Relaxed structures: Y3ZnAl2

Films of Y3ZnAl2 with (10-10) faces were cut to different thicknesses. Each has the bulk's composition, and bare surfaces. Indices refer to the conventional cell of the ordered crystal (P-3m1). On the cubic axes of the simpler crystal in which Al and Zn aren't told apart, (10-10) is of the type {211}. The in-plane lattice was held at the bulk's, and all atoms relaxed.

Y3ZnAl2 (P-3m1), relaxed in PBEsol (GPAW):
{"group": "P-3m1", "cell": {"a": 5.023, "c": 12.3}, "sites": [["Al", "1a", 0, 0, 0], ["Al", "1b", 0, 0, 0.5], ["Al", "2d", "1/3", "2/3", 0.3326], ["Y", "2c", 0, 0, 0.2477], ["Y", "2d", "1/3", "2/3", 0.0838], ["Y", "2d", "1/3", "2/3", 0.5864], ["Zn", "2d", "1/3", "2/3", 0.8344]]}

The (10-10) surface of Y3ZnAl2 (P-3m1), 4.4 Å film, relaxed in r2SCAN (VASP):
12
Lattice="5.0798 0 0 0 12.439 0 0 0 15.9001" pbc="T T F"
Y 0 0.843 6.445
Y 0 7.094 6.446
Al 0 4.038 6.735
Zn 0 10.31 6.848
Y 2.54 9.341 7.823
Al 2.54 0 7.95
Al 2.54 6.22 7.95
Y 2.54 3.098 8.078
Zn 0 2.129 9.052
Al 0 8.401 9.165
Y 0 5.345 9.454
Y 0 11.596 9.455

The (10-10) surface of Y3ZnAl2 (P-3m1), 4.4 Å film, relaxed in PBEsol (GPAW):
12
Lattice="5.0228 0 0 0 12.3001 0 0 0 15.9001" pbc="T T F"
Y 0 0.846 6.466
Y 0 7.033 6.465
Al 0 4.012 6.727
Zn 0 10.212 6.854
Y 2.511 9.234 7.834
Al 2.511 0 7.95
Al 2.511 6.15 7.95
Y 2.511 3.066 8.066
Zn 0 2.088 9.047
Al 0 8.288 9.173
Y 0 5.267 9.435
Y 0 11.454 9.434
